Relaxed structures from a DFT study of Ge on Si's site next to interstitial O in SiO2 (P3221)

They can include metastable forms, forms that only their symmetry keeps from distorting, and reference structures, such as a clean host or a free molecule. Many lattices were held, and may come from another functional. Learned potentials proposed many of the starting structures, and made any amorphous part.

A supercell with the defect (1 Ge, 97 O and 47 Si atoms, charge +1, net moment 1 μB), relaxed in HSE06:
145
Lattice="-12.2981 4.2602 0 -2.4596 -12.7805 0 7.3788 4.2602 10.8321" pbc="T T T"
Si -6.078 -10.52 0.016
Si -8.521 -6.242 0.017
Si -8.499 2.18 0.027
Ge -13.481 -5.597 0.399
O -2.222 -5.969 0.641
O -4.628 -1.828 0.626
O -12.016 2.455 0.62
O -4.618 -10.265 0.659
O -7.082 -5.988 0.682
O -9.566 -1.78 0.662
O -7.051 2.42 0.658
O -11.843 -5.632 0.833
O -2.176 -2.591 1.123
O -12.043 -2.541 1.079
O -9.534 -6.751 1.172
O -4.639 -6.739 1.16
O -7.096 -2.508 1.153
O -4.586 1.748 1.199
O -9.551 1.763 1.165
O -2.172 -10.912 1.296
Si -1.184 -6.537 1.738
Si -6.083 -6.508 1.836
Si -8.544 -2.267 1.812
Si -3.621 -2.309 1.79
Si -11.02 1.979 1.796
Si -6.047 1.961 1.836
Si -3.691 -10.739 1.882
Si -10.921 -6.452 1.915
O -1.674 -8.016 2.277
O -11.611 -7.833 2.358
O 0.771 -3.666 2.442
O -6.595 -7.903 2.457
O -9.048 -3.651 2.47
O -4.142 -3.653 2.508
O -6.555 0.582 2.486
O -1.676 0.634 2.489
O -3.537 -1.152 2.912
O 1.336 -1.131 2.927
O -3.638 -9.603 3.024
O -1.048 -5.503 2.969
O -6.009 -5.411 3.016
O -8.471 -1.144 2.969
O -6.016 3.111 2.964
O -10.784 -5.479 3.185
Si -7.538 -8.53 3.607
Si -2.587 -8.503 3.555
Si -0.143 -4.318 3.603
Si -7.536 -0.008 3.624
Si -2.628 -0.033 3.617
Si -10.03 4.282 3.552
Si -9.876 -4.253 3.714
Si -5.092 -4.258 3.665
O -3.394 -7.238 4.106
O -8.485 -7.388 4.239
O -1.101 -3.193 4.245
O -8.47 1.155 4.229
O 1.346 1.161 4.216
O -6.035 -3.121 4.311
O -3.564 1.101 4.272
O -10.81 -3.123 4.366
O -1.64 -9.111 4.704
O -9.064 3.667 4.685
O 0.81 -4.897 4.769
O -8.879 -4.834 4.838
O -1.698 -0.685 4.76
O -6.634 -0.62 4.812
O -4.144 3.621 4.764
O -4.181 -4.871 4.856
Si -8.497 -6.287 5.42
Si -3.569 -6.265 5.377
Si -1.166 -2.063 5.398
Si -3.641 2.236 5.419
Si -8.55 2.3 5.364
Si 1.309 2.281 5.377
Si 1.343 -6.234 5.486
Si -6.096 -1.987 5.458
O -7.019 -6.152 6.043
O 2.761 2.506 6.03
O -7.096 2.582 6.004
O -2.162 -5.991 6.1
O 0.278 -1.799 6.052
O -4.625 -1.738 6.073
O -2.195 2.48 6.078
O -9.539 -1.664 6.202
O -4.561 -6.99 6.434
O 2.754 -2.455 6.537
O 0.291 1.796 6.524
O 0.305 -6.74 6.611
O -2.175 -2.568 6.557
O -4.67 1.746 6.563
O -7.074 6.036 6.565
O -7.068 -2.453 6.664
Si -6.002 -6.774 7.109
Si -3.608 -2.257 7.204
Si 1.307 -2.246 7.213
Si -6.131 2.028 7.17
Si -1.151 1.991 7.206
Si 3.764 2.021 7.199
Si -1.149 -6.501 7.251
Si -8.517 -2.207 7.326
O -4.185 -3.644 7.831
O -1.631 0.591 7.842
O -6.734 0.655 7.769
O -4.121 4.673 7.778
O -1.673 -7.885 7.883
O 3.288 -7.867 7.944
O 0.817 -3.627 7.89
O 3.242 0.652 7.866
O -5.829 -5.699 8.313
O 3.83 3.16 8.34
O -1.087 -5.373 8.403
O -3.491 -1.173 8.386
O 1.37 -1.11 8.358
O -6.065 3.078 8.397
O -1.062 3.093 8.38
O 3.898 -5.409 8.561
Si -4.91 -4.559 8.89
Si 2.304 -8.52 9.046
Si -0.132 -4.242 9.043
Si 4.659 -4.064 9.013
Si -2.565 -0.008 9.011
Si 2.272 0.053 9.01
Si -5.079 4.2 8.995
Si -0.135 4.235 9.029
O 3.667 -2.925 9.558
O -5.789 -2.37 9.628
O -3.518 1.136 9.624
O 1.301 1.189 9.609
O -5.966 5.403 9.595
O 1.371 -7.381 9.695
O -6.131 -3.628 9.746
O -1.067 -3.103 9.692
O -1.109 5.345 9.681
O -4.013 -4.942 10.143
O 0.786 -4.879 10.207
O -1.656 -0.604 10.199
O 3.166 -0.495 10.245
O -4.146 3.622 10.174
O 5.672 3.599 10.204
O 0.796 3.66 10.213
O -6.658 -0.032 10.308
Si 3.689 -1.9 10.824
Si -3.615 2.238 10.799
Si 6.205 2.205 10.807
Si 1.284 2.252 10.824
